Hexagonal Ag3ClBr2 from first principles

Ag3ClBr2 was derived from Tl3ClBr2 (P-6m2; itself a randomly generated crystal) by replacing Tl by Ag.

Method
The geometry is from PBEsol (VASP, 450 eV cutoff) under symmetry constraints. Single-point runs followed with the hybrid HSE06@PBE (GPAW). Values from the machine-learned potential PET-OMat-S follow a separate relaxation.

Computing times, on virtual CPUs of a shared server
Method | k-points | One run
PBEsol (VASP) | 7×7×3 | not given
HSE06@PBE (GPAW) | 4×4×1 | 57 s on 2 CPUs
PET-OMat-S | n/a | under 1 s on 1 CPU
One run is the wall time to compute the 6-atom cell from scratch, at fixed geometry with those k-points, plus any analysis of its bands, orbitals and charges, which differs between methods.

A machine-learned potential finds that this structure, once disturbed, distorts and gains at least 31 meV per atom. The HSE06@PBE k-mesh misses a band edge, which was reached by a step of 0.23 eV along the PBEsol bands. The formation energy's elemental references include the Br2 molecule.

Structure
{"space_group": "P-6m2 (No. 187)", "abc_angstrom": [3.989, 3.989, 9.725], "angles": [90, 90, 120], "sites": [["Cl", "1a", 0, 0, 0], ["Br", "2h", 0.3333, 0.6667, 0.3199], ["Ag", "1f", 0.6667, 0.3333, 0.5], ["Ag", "2i", 0.6667, 0.3333, 0.1536]]}

Properties
Property | PBEsol | HSE06@PBE | PET-OMat-S
Band gap (eV) | 0.50 | 2.03 | n/a
Formation energy (eV/atom) | −0.366 | n/a | −0.451
Volume per atom (Å³) | 22.34 | n/a | 24.28
Harmonic-mean electron mass (m_e) | 0.181 | n/a | n/a
Highest TO phonon at Γ (cm⁻¹) | 165 | n/a | 150

In PBEsol the gap is indirect; the valence edge is mainly Ag d and Br p; the conduction edge is mainly Ag s and Br s.

Stability
At 0 K, PBEsol finds a vibration that is very soft or unstable.